Relaxed structures from a DFT study of interstitial Ti in In4AsP3 (P-43m)

They can include metastable forms and reference structures, such as a clean host or a free molecule. Learned potentials proposed many of the starting structures, and made any amorphous part.

A periodic cell (As6In24P18Ti, charge +4), relaxed in r2SCAN+rVV10:
49
Lattice="-5.9341 -5.9341 5.9341 -5.9341 5.9341 5.9341 -5.9341 0 -11.8683" pbc="T T T"
In -7.492 1.491 -7.46
As -5.892 0.066 -5.983
P -8.935 2.95 -5.965
As -11.861 -0.041 -5.911
P -8.815 -3.04 -5.847
In -10.375 1.496 -4.462
In -10.59 -4.407 -4.418
In -7.436 -1.296 -4.429
P -2.967 -0.028 -2.989
P -11.838 3.013 -3.038
P -11.946 -2.915 -2.925
P -8.934 0.061 -2.93
P -5.905 2.952 -2.932
In -13.36 1.522 -1.707
In -10.3 -1.568 -1.566
In -4.347 -1.478 -1.451
In -7.397 1.491 -1.487
In -10.407 4.361 -1.46
In -7.458 -4.403 -1.286
As -5.933 -0.04 -0.004
As -11.912 0.059 0.045
P -8.827 3.008 -0.029
P -8.94 -2.91 0.079
In -10.353 -4.435 1.547
In -13.372 -1.702 1.503
In -1.544 -1.495 1.464
Ti -13.361 1.484 1.492
In -10.153 1.518 1.504
In -4.43 1.488 1.503
In -7.391 4.43 1.545
In -7.401 -1.491 1.556
P -14.762 0.093 2.893
P -11.959 2.892 2.884
P -5.941 -3.011 2.98
P -8.863 -0.005 3.007
P -2.966 -0.033 2.962
P -5.907 2.953 2.969
In -7.491 -4.423 4.425
In -10.349 -1.496 4.432
In -4.493 -1.479 4.365
In -7.38 1.506 4.434
P -8.93 -2.981 5.93
P -8.888 2.921 5.918
As -5.969 5.918 5.889
As -11.835 -0.015 5.959
In -7.496 -1.507 7.406
In -10.363 1.53 7.439
P -8.928 -0.006 8.874
In -10.362 -1.499 10.345

A periodic cell (As6In24P18Ti, charge +2, atomic moments summing to 1.4 μB), relaxed in r2SCAN+rVV10:
49
Lattice="-5.9341 -5.9341 5.9341 -5.9341 5.9341 5.9341 -5.9341 0 -11.8683" pbc="T T T"
In -7.474 1.499 -7.462
As -5.906 0.058 -5.963
P -8.92 2.956 -5.962
P -8.853 -2.968 -5.921
As -11.862 -0.025 -5.918
In -10.367 1.507 -4.454
In -10.499 -4.408 -4.431
In -7.443 -1.344 -4.435
P -11.908 -2.943 -2.951
P -2.974 -0.03 -2.973
P -11.847 2.99 -3.011
P -8.915 0.052 -2.946
P -5.906 2.955 -2.944
In -10.329 -1.523 -1.553
In -13.377 1.523 -1.648
In -4.397 -1.52 -1.479
In -7.409 1.506 -1.489
In -10.395 4.419 -1.495
In -7.467 -4.421 -1.336
P -8.931 -2.92 0.047
As -11.865 0.021 0.01
As -5.928 -0.021 -0.002
P -8.859 3.01 -0.032
In -10.344 -4.431 1.537
In -13.376 -1.645 1.511
In -7.41 -1.498 1.533
In -1.532 -1.506 1.491
Ti -13.39 1.503 1.519
In -10.201 1.514 1.494
In -4.431 1.493 1.509
In -7.413 4.426 1.532
P -11.902 2.927 2.924
P -5.951 -3.008 2.969
P -14.796 0.017 2.959
P -8.864 -0.001 2.992
P -2.975 -0.03 2.97
P -5.918 2.959 2.971
In -7.476 -4.438 4.429
In -10.347 -1.497 4.425
In -4.478 -1.513 4.392
In -7.399 1.507 4.44
P -8.92 -2.979 5.931
P -8.89 2.935 5.933
As -5.958 5.918 5.914
As -11.842 -0.019 5.954
In -7.469 -1.514 7.417
In -10.361 1.514 7.443
P -8.914 -0.014 8.879
In -10.363 -1.497 10.351

A periodic cell (As6In24P18Ti), relaxed in r2SCAN+rVV10:
49
Lattice="-5.9341 -5.9341 5.9341 -5.9341 5.9341 5.9341 -5.9341 0 -11.8683" pbc="T T T"
In -7.487 1.502 -7.476
P -8.936 2.963 -5.989
As -11.883 -5.892 -5.871
P -8.774 -2.967 -5.935
As -11.863 -0.014 -5.9
As -5.933 0.084 -5.94
In -7.464 -1.319 -4.407
In -10.374 1.554 -4.444
In -10.423 -4.346 -4.34
P -11.833 3.023 -2.983
P -11.934 -2.897 -2.937
P -2.992 -0.056 -2.941
P -8.928 0.094 -2.945
In -13.358 1.515 -1.652
In -4.45 -1.571 -1.466
In -10.369 -1.45 -1.52
In -7.422 1.54 -1.49
In -10.379 4.504 -1.497
In -7.547 -4.363 -1.418
As -5.951 -0.003 0.008
P -8.885 3.03 -0.039
P -8.949 -2.889 0.056
As -11.91 0.05 0.059
In -10.319 -4.439 1.541
In -13.395 -1.69 1.531
In -7.423 -1.5 1.547
In -1.538 -1.502 1.521
In -4.442 1.501 1.533
In -10.217 1.551 1.515
In -7.436 4.441 1.516
Ti -13.459 1.531 1.575
P -14.773 -0.064 2.935
P -11.91 2.952 2.874
P -11.811 -2.989 2.987
P -5.972 -3.021 2.977
P -8.875 0.005 2.995
P -3.01 -0.043 2.991
P -5.942 2.979 2.979
In -7.491 -4.455 4.447
In -10.377 -1.475 4.437
In -4.474 -1.577 4.457
In -7.41 1.506 4.452
P -8.939 -2.969 5.939
As -11.906 0.029 5.917
P -8.888 2.927 5.962
In -7.495 -1.495 7.427
In -10.387 1.501 7.442
P -8.943 -0.009 8.9
In -10.408 -1.463 10.388

A periodic cell (As6In24P18Ti, atomic moments summing to 1.4 μB), relaxed in r2SCAN+rVV10:
49
Lattice="-5.9341 -5.9341 5.9341 -5.9341 5.9341 5.9341 -5.9341 0 -11.8683" pbc="T T T"
In -7.475 1.493 -7.44
P -8.936 2.964 -5.978
As -11.881 -5.901 -5.898
P -8.859 -2.978 -5.939
As -11.862 -0.021 -5.906
As -5.915 0.03 -5.947
In -10.469 -4.311 -4.373
In -7.462 -1.38 -4.401
In -10.375 1.548 -4.44
P -5.974 -2.981 -2.972
P -2.968 -0.016 -2.964
P -8.921 0.08 -2.953
P -11.857 3.003 -2.988
P -11.958 -2.905 -2.926
P -5.902 2.951 -2.933
In -13.359 1.51 -1.61
In -10.344 -1.497 -1.54
In -4.411 -1.521 -1.502
In -7.43 1.526 -1.479
In -10.346 4.444 -1.53
In -7.519 -4.345 -1.383
As -11.886 -0.023 0.026
As -5.941 -0.022 0.008
P -8.885 3.005 -0.006
P -8.95 -2.896 0.077
In -10.358 -4.431 1.539
In -13.398 -1.672 1.533
In -1.531 -1.5 1.501
Ti -13.425 1.501 1.538
In -10.276 1.53 1.512
In -4.443 1.503 1.52
In -7.426 4.433 1.528
In -7.433 -1.488 1.563
P -14.796 0.023 2.927
P -5.959 -2.986 2.997
P -8.887 0.023 2.999
P -2.981 -0.014 2.965
P -5.937 2.969 2.988
In -7.477 -4.435 4.447
In -10.381 -1.466 4.433
In -4.439 -1.519 4.424
In -7.422 1.507 4.465
P -8.945 -2.961 5.931
As -11.898 0.026 5.938
P -8.906 2.949 5.952
In -7.503 -1.491 7.428
In -10.391 1.52 7.453
P -8.934 0.012 8.895
In -10.387 -1.465 10.372

A periodic cell (As6In24P18Ti, charge -2), relaxed in r2SCAN+rVV10:
49
Lattice="-5.9341 -5.9341 5.9341 -5.9341 5.9341 5.9341 -5.9341 0 -11.8683" pbc="T T T"
P -8.908 -0.058 -8.862
In -10.355 -1.568 -7.356
In -7.418 1.507 -7.441
As -5.8 -0.04 -6.108
P -9.032 2.867 -6.015
As -11.889 -5.888 -5.874
P -8.84 -3.008 -5.839
In -7.371 -1.331 -4.52
In -4.519 1.404 -4.372
In -10.441 1.471 -4.403
In -10.277 -4.793 -4.016
P -11.928 -2.959 -3.013
P -2.954 -0.069 -2.981
P -8.917 0.008 -2.954
P -5.981 2.942 -3.031
P -11.829 3.023 -2.975
In -10.018 4.762 -1.992
In -8.265 -3.735 -1.804
In -13.375 1.616 -1.604
In -4.431 -1.544 -1.488
In -10.495 -1.43 -1.534
In -7.481 1.578 -1.505
P -8.968 3.076 -0.119
As -5.97 -0.003 -0.019
As -11.948 0.078 0.029
P -9.134 -2.752 0.262
In -7.419 4.431 1.391
In -13.659 -1.567 1.477
In -4.444 1.449 1.55
In -10.183 1.543 1.454
In -7.401 -1.457 1.605
Ti -13.391 1.447 1.738
P -11.792 2.999 2.814
P -5.985 2.946 2.947
P -5.946 -2.997 3.028
P -8.934 -0.021 3.034
P -13.341 -0.206 3.637
In -4.539 4.439 4.435
In -7.498 -4.457 4.46
In -10.51 -1.499 4.465
In -7.466 1.502 4.452
As -12 0.161 5.839
P -8.982 -2.991 5.943
As -5.989 -0.056 5.958
P -8.944 2.919 5.978
In -7.449 4.393 7.426
In -7.549 -1.527 7.466
In -10.429 1.446 7.467
P -8.953 0.006 8.954

A periodic cell (As6In24P18Ti, charge -2, atomic moments summing to 1.4 μB), relaxed in r2SCAN+rVV10:
49
Lattice="-5.9341 -5.9341 5.9341 -5.9341 5.9341 5.9341 -5.9341 0 -11.8683" pbc="T T T"
In -10.338 -1.562 -7.359
In -7.466 1.481 -7.447
As -5.869 -0.04 -6.051
P -9.077 2.86 -6.05
As -11.866 -5.792 -5.854
P -8.879 -3.039 -5.84
In -7.415 -1.395 -4.5
In -4.477 1.395 -4.395
In -10.446 1.468 -4.392
In -10.319 -4.732 -3.84
P -5.97 2.902 -3.061
P -11.999 -2.933 -2.985
P -5.903 -2.907 -3.021
P -8.909 0.005 -2.97
P -2.93 -0.027 -2.972
P -11.833 3.04 -2.996
P -14.87 0.026 -2.907
In -10.132 4.798 -1.944
In -10.412 -1.516 -1.584
In -13.366 1.629 -1.59
In -7.697 -4.046 -1.469
In -4.408 -1.49 -1.499
In -7.507 1.583 -1.498
As -11.842 0.065 -0.074
P -9.012 3.085 -0.102
As -5.982 0.014 -0.016
P -9.068 -2.808 0.187
In -13.426 -1.671 1.2
In -7.457 4.427 1.418
In -4.451 1.484 1.535
In -10.261 1.552 1.477
In -7.449 -1.433 1.596
Ti -13.488 1.301 1.71
P -5.974 -2.94 3.038
P -2.985 -0.057 2.971
P -8.954 0.027 3.033
P -5.986 2.97 2.955
P -13.47 -0.465 3.418
In -10.614 -1.405 4.392
In -4.567 4.502 4.445
In -7.511 -4.401 4.484
In -7.47 1.529 4.463
P -9.054 -2.918 5.904
As -5.984 -0.044 5.946
As -11.974 0.196 5.968
P -8.946 2.956 5.977
In -7.576 -1.505 7.433
In -7.422 4.443 7.383
In -10.405 1.515 7.529

A periodic cell (As6In24P18Ti, charge -4), relaxed in r2SCAN+rVV10:
49
Lattice="-5.9341 -5.9341 5.9341 -5.9341 5.9341 5.9341 -5.9341 0 -11.8683" pbc="T T T"
In -7.352 1.438 -7.524
In -10.32 -1.555 -7.326
As -5.697 -0.058 -6.173
P -8.975 2.761 -6.111
As -11.899 -5.895 -5.892
P -8.818 -3.014 -5.853
In -7.37 -1.273 -4.604
In -10.408 1.495 -4.413
In -4.588 1.434 -4.329
In -10.206 -4.834 -4.047
P -11.873 -2.966 -3.047
P -8.904 0.01 -2.953
P -11.851 3.012 -2.988
P -2.996 -0.043 -2.932
P -14.844 -0.042 -2.84
In -9.898 4.684 -2.032
In -8.182 -3.71 -1.793
In -13.321 1.577 -1.571
In -4.446 -1.586 -1.457
In -10.467 -1.44 -1.504
In -7.447 1.605 -1.543
P -8.928 3.061 -0.1
As -5.991 -0.014 -0.015
As -12 -0.017 0.059
P -9.11 -2.792 0.287
In -10.227 1.514 1.399
In -7.445 4.478 1.432
In -14.159 -1.387 1.479
In -4.463 1.451 1.54
In -7.424 -1.46 1.628
Ti -13.322 1.412 1.804
P -11.719 3.132 2.713
P -12.015 -2.888 2.838
P -2.974 -0.089 2.946
P -6.015 2.934 2.949
P -8.969 -0.008 3.034
P -5.953 -2.96 3.087
P -13.164 -0.111 3.575
In -7.529 -4.435 4.485
In -10.601 -1.457 4.459
In -7.483 1.479 4.458
In -4.533 4.376 4.458
As -12.001 0.233 5.941
P -9.02 -2.952 5.95
As -5.986 -0.053 5.972
P -8.972 2.863 5.997
In -7.454 4.356 7.386
In -7.537 -1.54 7.486
In -10.427 1.398 7.599

A periodic cell (As6In24P18Ti, charge -3, atomic moments summing to 0.7 μB), relaxed in r2SCAN+rVV10:
49
Lattice="-5.9341 -5.9341 5.9341 -5.9341 5.9341 5.9341 -5.9341 0 -11.8683" pbc="T T T"
P -8.901 -0.059 -8.884
In -7.377 1.487 -7.466
In -10.324 -1.561 -7.343
As -5.754 -0.052 -6.132
P -9.029 2.822 -6.066
As -11.897 -5.895 -5.889
P -8.834 -3.01 -5.843
In -7.362 -1.326 -4.548
In -10.433 1.474 -4.407
In -4.568 1.433 -4.349
In -10.235 -4.814 -4.053
P -6.044 3.007 -3.064
P -11.89 -2.963 -3.025
P -8.903 0.012 -2.961
P -2.968 -0.037 -2.973
P -11.846 3.004 -2.974
P -14.885 -0.008 -2.903
In -9.964 4.728 -2.018
In -8.235 -3.699 -1.792
In -13.357 1.584 -1.572
In -4.424 -1.542 -1.489
In -10.467 -1.425 -1.515
In -7.468 1.597 -1.523
P -8.969 3.059 -0.111
As -11.979 0.01 0.045
As -5.978 -0.006 -0.023
P -9.125 -2.763 0.291
In -10.224 1.519 1.428
In -7.454 4.439 1.403
In -13.924 -1.469 1.491
In -4.452 1.447 1.54
In -7.408 -1.453 1.615
Ti -13.36 1.406 1.804
P -11.748 3.062 2.797
P -6.003 2.938 2.936
P -5.937 -2.977 3.046
P -8.948 -0.014 3.034
P -13.258 -0.16 3.671
In -4.548 4.414 4.427
In -7.5 -4.447 4.459
In -10.527 -1.508 4.453
In -7.471 1.491 4.451
P -8.983 -2.984 5.947
As -11.986 0.155 5.877
As -5.989 -0.062 5.958
P -8.945 2.914 5.973
In -7.444 4.38 7.419
In -7.538 -1.538 7.479
In -10.419 1.451 7.494

A periodic cell (As6In24P18Ti, charge -3, atomic moments summing to 1.9 μB), relaxed in r2SCAN+rVV10:
49
Lattice="-5.9341 -5.9341 5.9341 -5.9341 5.9341 5.9341 -5.9341 0 -11.8683" pbc="T T T"
P -8.892 -0.052 -8.907
In -7.391 1.485 -7.47
In -10.295 -1.558 -7.355
As -5.805 -0.079 -6.119
P -9.04 2.818 -6.08
As -11.817 -5.844 -5.858
P -8.879 -3.068 -5.828
In -7.415 -1.336 -4.532
In -4.585 1.403 -4.36
In -10.457 1.488 -4.416
In -10.23 -4.761 -3.891
P -11.931 -2.937 -3.023
P -5.959 -2.793 -2.998
P -8.931 0.025 -2.972
P -2.942 -0.013 -2.983
P -11.838 3.031 -2.977
P -6.04 2.968 -3.031
In -9.971 4.758 -2.014
In -8.142 -3.84 -1.709
In -13.371 1.593 -1.59
In -10.44 -1.468 -1.544
In -4.387 -1.511 -1.504
In -7.514 1.585 -1.492
P -9.02 3.054 -0.07
As -11.975 -0.031 -0.047
As -5.973 0 -0.03
P -9.129 -2.789 0.273
In -13.791 -1.548 1.439
In -7.456 4.428 1.404
In -10.353 1.544 1.474
In -4.453 1.459 1.534
In -7.426 -1.439 1.596
Ti -13.289 1.355 1.775
P -5.991 2.955 2.94
P -5.939 -2.947 3.036
P -8.97 0.018 3.008
P -13.225 -0.266 3.635
In -10.502 -1.505 4.446
In -7.47 1.499 4.436
In -4.534 4.444 4.426
In -7.454 -4.447 4.468
P -8.97 -2.988 5.935
As -5.983 -0.059 5.932
As -11.98 0.137 5.877
P -8.923 2.939 5.964
In -7.407 4.419 7.393
In -7.547 -1.511 7.453
In -10.427 1.493 7.469
P -8.959 0.018 8.933

A periodic cell (As6In24P18Ti, charge -1, atomic moments summing to 0.7 μB), relaxed in r2SCAN+rVV10:
49
Lattice="-5.9341 -5.9341 5.9341 -5.9341 5.9341 5.9341 -5.9341 0 -11.8683" pbc="T T T"
P -8.866 -0.004 -8.889
In -7.352 1.508 -7.424
As -5.687 -0.122 -6.211
P -8.771 -2.992 -5.996
P -8.859 2.959 -5.971
As -11.875 5.873 -5.9
In -10.619 -4.111 -4.564
In -7.316 -1.306 -4.585
In -10.361 1.495 -4.543
In -13.409 4.354 -4.379
P -8.806 0.063 -3.088
P -11.976 -2.78 -2.952
P -2.988 -0.017 -3.036
P -11.915 2.824 -3.007
P -5.936 2.938 -3.036
P -9.116 -5.145 -2.797
In -10.03 4.206 -1.869
In -4.362 -1.57 -1.56
In -10.318 -1.308 -1.596
In -13.264 1.268 -1.569
In -7.356 1.483 -1.513
In -7.374 -4.103 -1.284
As -5.906 -0.111 -0.015
P -8.911 2.814 0.023
P -8.967 -2.771 0.085
As -12.067 -0.37 0.161
In -10.401 -4.441 1.401
In -10.346 1.268 1.383
In -4.431 1.431 1.499
In -7.498 4.342 1.491
In -7.448 -1.463 1.615
Ti -13.471 1.452 1.569
In -13.915 -1.547 2.023
P -11.857 2.942 2.82
P -5.948 2.914 2.944
P -5.967 -3.041 2.966
P -8.921 -0.007 3.056
In -4.404 -1.574 4.339
In -7.47 -4.519 4.431
In -10.401 -1.592 4.391
In -7.41 1.474 4.448
In -4.432 4.349 4.424
P -8.94 -3.028 5.917
As -11.951 -0.056 5.876
As -5.924 -0.107 5.892
P -8.909 2.904 5.936
In -7.573 -1.47 7.399
In -10.439 1.45 7.389
P -9.014 -0.019 8.882

A periodic cell (As6In24P18Ti, charge -1, atomic moments summing to 1.9 μB), relaxed in r2SCAN+rVV10:
49
Lattice="-5.9341 -5.9341 5.9341 -5.9341 5.9341 5.9341 -5.9341 0 -11.8683" pbc="T T T"
P -8.869 0.031 -8.93
In -7.349 1.461 -7.42
As -5.727 -0.169 -6.164
P -8.852 -2.945 -6.041
P -8.883 2.917 -5.985
As -11.874 5.886 -5.912
In -10.57 -4.14 -4.576
In -7.364 -1.369 -4.521
In -4.463 1.448 -4.535
In -10.386 1.486 -4.51
P -8.863 0.04 -3.028
P -2.95 0.01 -3.029
P -11.933 2.861 -3.011
P -5.913 2.905 -3.017
P -11.965 -2.835 -2.948
In -10.022 4.172 -1.873
In -4.375 -1.488 -1.559
In -13.355 1.346 -1.58
In -10.345 -1.403 -1.55
In -7.389 1.488 -1.5
In -7.363 -4.181 -1.338
As -5.926 -0.077 0.001
P -8.908 2.844 0.042
P -8.948 -2.845 0.066
As -12.046 -0.248 0.129
In -10.343 1.34 1.469
Ti -13.439 1.511 1.522
In -4.445 1.474 1.488
In -7.477 4.364 1.495
In -7.446 -1.494 1.586
In -13.87 -1.677 1.977
P -11.807 2.964 2.907
P -5.94 -3.007 2.965
P -8.906 -0.027 3.036
P -5.955 2.927 2.956
P -14.988 0.604 3.053
In -4.404 -1.488 4.335
In -7.439 -4.478 4.422
In -10.387 -1.586 4.392
In -7.441 1.492 4.449
In -4.436 4.362 4.426
P -8.924 -3.016 5.913
As -11.922 -0.057 5.887
As -5.95 -0.079 5.9
P -8.928 2.941 5.921
In -7.547 -1.488 7.413
In -10.425 1.478 7.391
In -7.481 4.377 7.46
P -9.007 -0.028 8.867

A periodic cell (As6In24P18Ti, charge -1, atomic moments summing to 2.9 μB), relaxed in r2SCAN+rVV10:
49
Lattice="-5.9341 -5.9341 5.9341 -5.9341 5.9341 5.9341 -5.9341 0 -11.8683" pbc="T T T"
In -7.459 1.497 -7.461
P -8.96 -3.018 -5.991
As -5.945 -0.021 -5.982
P -8.939 2.927 -5.97
In -10.407 1.493 -4.462
In -10.448 -4.421 -4.394
In -7.494 -1.423 -4.428
In -4.448 1.459 -4.444
P -11.92 -2.949 -2.97
P -2.976 -0.022 -2.976
P -8.933 0.05 -2.965
P -5.927 2.93 -2.983
P -11.885 2.951 -3.001
In -13.409 1.488 -1.597
In -7.463 -4.343 -1.467
In -10.35 -1.526 -1.545
In -4.396 -1.541 -1.48
In -7.429 1.503 -1.513
In -10.353 4.379 -1.534
P -8.943 -2.954 0.033
As -11.905 -0.052 -0.023
As -5.949 -0.034 -0.009
P -8.884 2.947 -0.02
In -13.424 -1.604 1.514
In -7.45 -1.527 1.52
In -10.306 1.477 1.482
In -4.449 1.501 1.481
In -7.457 4.415 1.498
Ti -13.406 1.665 1.574
P -5.949 -3.008 2.933
P -2.966 0.009 2.918
P -5.952 2.947 2.949
P -11.776 2.997 2.934
P -14.847 -0.021 2.957
P -8.898 -0.026 2.969
In -4.401 -1.541 4.348
In -7.457 -4.441 4.402
In -10.388 -1.513 4.403
In -7.438 1.481 4.42
In -4.45 4.406 4.413
P -8.93 -2.987 5.896
As -5.925 -0.061 5.89
As -11.91 -0.01 5.9
P -8.885 2.916 5.95
As -5.952 5.922 5.919
In -7.473 -1.531 7.394
In -10.383 1.463 7.418
In -7.452 4.411 7.423
P -8.93 -0.053 8.861

A periodic cell (As6In24P18Ti, charge +1, atomic moments summing to 2 μB), relaxed in r2SCAN+rVV10:
49
Lattice="-5.9341 -5.9341 5.9341 -5.9341 5.9341 5.9341 -5.9341 0 -11.8683" pbc="T T T"
In -7.462 1.5 -7.448
As -5.897 0.029 -5.975
P -8.87 -2.977 -5.914
As -11.857 -0.03 -5.927
P -8.92 2.956 -5.95
In -10.497 -4.401 -4.424
In -7.435 -1.358 -4.425
In -10.377 1.509 -4.442
P -5.962 -2.981 -2.983
P -11.916 -2.937 -2.951
P -2.968 -0.012 -2.978
P -8.912 0.05 -2.95
P -11.858 2.988 -2.997
P -5.92 2.955 -2.95
In -10.319 -1.539 -1.552
In -13.358 1.501 -1.61
In -4.393 -1.518 -1.5
In -7.418 1.507 -1.484
In -10.346 4.409 -1.519
In -7.462 -4.406 -1.371
P -8.922 -2.934 0.05
As -11.841 -0.02 -0.022
As -5.924 -0.026 -0.004
P -8.868 2.988 -0.007
In -10.361 -4.432 1.524
In -13.368 -1.608 1.499
In -7.417 -1.5 1.535
In -1.529 -1.508 1.496
Ti -13.38 1.519 1.514
In -10.254 1.504 1.498
In -4.433 1.499 1.505
In -7.421 4.425 1.528
P -14.823 0.037 2.945
P -5.941 -2.992 2.975
P -8.876 -0.001 2.987
P -2.969 -0.009 2.962
P -5.926 2.957 2.974
In -7.468 -4.431 4.425
In -10.358 -1.498 4.42
In -4.434 -1.515 4.403
In -7.412 1.5 4.444
P -8.92 -2.974 5.927
As -11.854 -0.015 5.947
P -8.895 2.939 5.937
As -5.96 5.92 5.916
In -7.472 -1.506 7.421
In -10.367 1.51 7.445
P -8.916 -0.008 8.888
In -10.362 -1.502 10.357

A periodic cell (As6In24P18Ti, charge +3, atomic moments summing to 0.8 μB), relaxed in r2SCAN+rVV10:
49
Lattice="-5.9341 -5.9341 5.9341 -5.9341 5.9341 5.9341 -5.9341 0 -11.8683" pbc="T T T"
In -7.481 1.495 -7.458
As -5.904 0.055 -5.969
P -8.93 2.953 -5.965
P -8.845 -3.02 -5.882
As -11.865 -0.03 -5.909
In -10.37 1.503 -4.457
In -10.571 -4.4 -4.414
In -7.436 -1.329 -4.423
P -2.964 -0.02 -2.991
P -11.844 3.003 -3.026
P -11.924 -2.909 -2.917
P -8.921 0.056 -2.942
P -5.912 2.953 -2.936
In -13.358 1.515 -1.675
In -10.299 -1.53 -1.534
In -4.353 -1.504 -1.484
In -7.404 1.495 -1.486
In -10.4 4.402 -1.49
In -7.455 -4.401 -1.318
As -11.887 0.031 0.026
As -5.923 -0.045 -0.016
P -8.848 3.012 -0.037
P -8.927 -2.922 0.07
In -10.356 -4.431 1.541
In -13.369 -1.673 1.497
In -7.403 -1.493 1.545
In -1.541 -1.501 1.477
Ti -13.38 1.499 1.499
In -10.177 1.527 1.502
In -4.431 1.481 1.503
In -7.402 4.426 1.534
P -14.784 0.059 2.908
P -11.927 2.913 2.917
P -5.941 -3.007 2.978
P -8.868 -0.005 2.998
P -2.971 -0.035 2.972
P -5.914 2.951 2.966
In -7.483 -4.426 4.424
In -10.349 -1.502 4.43
In -4.489 -1.494 4.39
In -7.392 1.503 4.435
P -8.923 -2.982 5.934
P -8.889 2.924 5.922
As -5.966 5.918 5.9
As -11.842 -0.018 5.951
In -7.484 -1.51 7.417
In -10.364 1.519 7.439
P -8.922 -0.007 8.88
In -10.364 -1.501 10.345

A periodic cell (As6In24P18Ti, charge +1, atomic moments summing to 2.2 μB), relaxed in r2SCAN+rVV10:
49
Lattice="-5.9341 -5.9341 5.9341 -5.9341 5.9341 5.9341 -5.9341 0 -11.8683" pbc="T T T"
P -8.902 -0.046 -8.885
In -7.412 1.445 -7.453
In -10.377 -1.523 -7.421
P -8.988 2.849 -6.011
P -8.907 -2.963 -5.926
As -5.92 -0.022 -5.897
As -11.829 5.909 -5.895
In -10.315 -4.428 -4.407
In -7.433 -1.554 -4.407
In -13.343 -1.519 -4.365
In -10.409 1.448 -4.405
In -4.461 1.504 -4.358
In -13.364 4.41 -4.415
P -8.893 -0.015 -2.963
P -11.837 -2.992 -2.929
P -14.835 -0.013 -2.947
P -2.979 -0.017 -2.938
P -11.858 2.956 -2.948
In -4.44 -1.554 -1.492
In -10.382 -1.474 -1.488
In -13.392 1.521 -1.488
In -7.412 1.506 -1.541
In -10.353 4.467 -1.54
In -7.559 -4.302 -1.329
P -8.821 3.045 -0.074
As -11.895 0.009 0.042
As -5.954 -0.022 -0.002
P -8.984 -2.896 0.107
In -13.523 -1.649 1.356
In -10.237 1.635 1.363
In -4.456 1.444 1.549
In -7.422 4.458 1.527
In -7.456 -1.47 1.574
P -5.945 -2.978 2.979
P -11.869 -2.883 2.985
P -14.749 0.007 2.973
Ti -11.867 -0.026 2.976
P -8.991 0.009 2.996
P -11.87 2.878 2.984
P -5.965 2.939 2.963
In -7.396 -4.485 4.436
In -7.491 1.508 4.441
In -4.461 4.415 4.401
In -10.219 -1.647 4.613
As -11.843 0.006 5.929
As -5.978 -0.025 5.926
P -8.815 -3.082 6.043
P -8.901 2.971 5.96
In -10.343 1.516 7.46

A periodic cell (As6In24P18Ti, atomic moments summing to 1.6 μB), relaxed in r2SCAN+rVV10:
49
Lattice="-5.9341 -5.9341 5.9341 -5.9341 5.9341 5.9341 -5.9341 0 -11.8683" pbc="T T T"
In -7.372 1.374 -7.524
In -10.341 -1.525 -7.416
P -8.992 2.732 -6.132
P -8.874 -2.957 -5.917
As -5.881 -0.03 -5.913
In -10.267 -4.463 -4.414
In -13.338 -1.555 -4.372
In -7.388 -1.552 -4.388
In -10.394 1.423 -4.429
In -13.334 4.381 -4.445
In -4.494 1.547 -4.339
P -8.898 -0.037 -2.96
P -2.976 0.014 -2.952
P -11.835 2.94 -2.964
P -11.798 -3.008 -2.943
P -14.807 -0.021 -2.947
In -10.315 4.465 -1.581
In -4.415 -1.531 -1.5
In -10.417 -1.442 -1.45
In -13.367 1.516 -1.486
In -7.426 1.489 -1.528
In -7.678 -4.218 -1.261
P -8.834 3.032 -0.086
As -17.734 -0.036 0.018
As -5.95 -0.029 0.008
As -11.951 0 0.096
P -9.028 -2.766 0.228
In -13.611 -1.736 1.313
In -10.261 1.649 1.396
In -4.45 1.447 1.544
In -7.436 4.474 1.491
In -7.449 -1.409 1.654
P -14.707 -0.082 2.886
P -2.954 -0.084 2.931
P -5.982 2.948 2.936
P -5.919 -2.968 2.988
P -11.934 -2.882 3
P -9.006 0.061 3.045
P -11.834 2.909 3.011
Ti -12.017 0.128 3.104
In -7.374 -4.486 4.43
In -4.45 4.388 4.37
In -7.474 1.523 4.451
In -10.244 -1.63 4.604
As -11.826 0.021 5.933
As -5.978 -0.047 5.921
P -8.813 -3.103 6.029
P -8.896 2.967 5.954
In -10.332 1.504 7.462
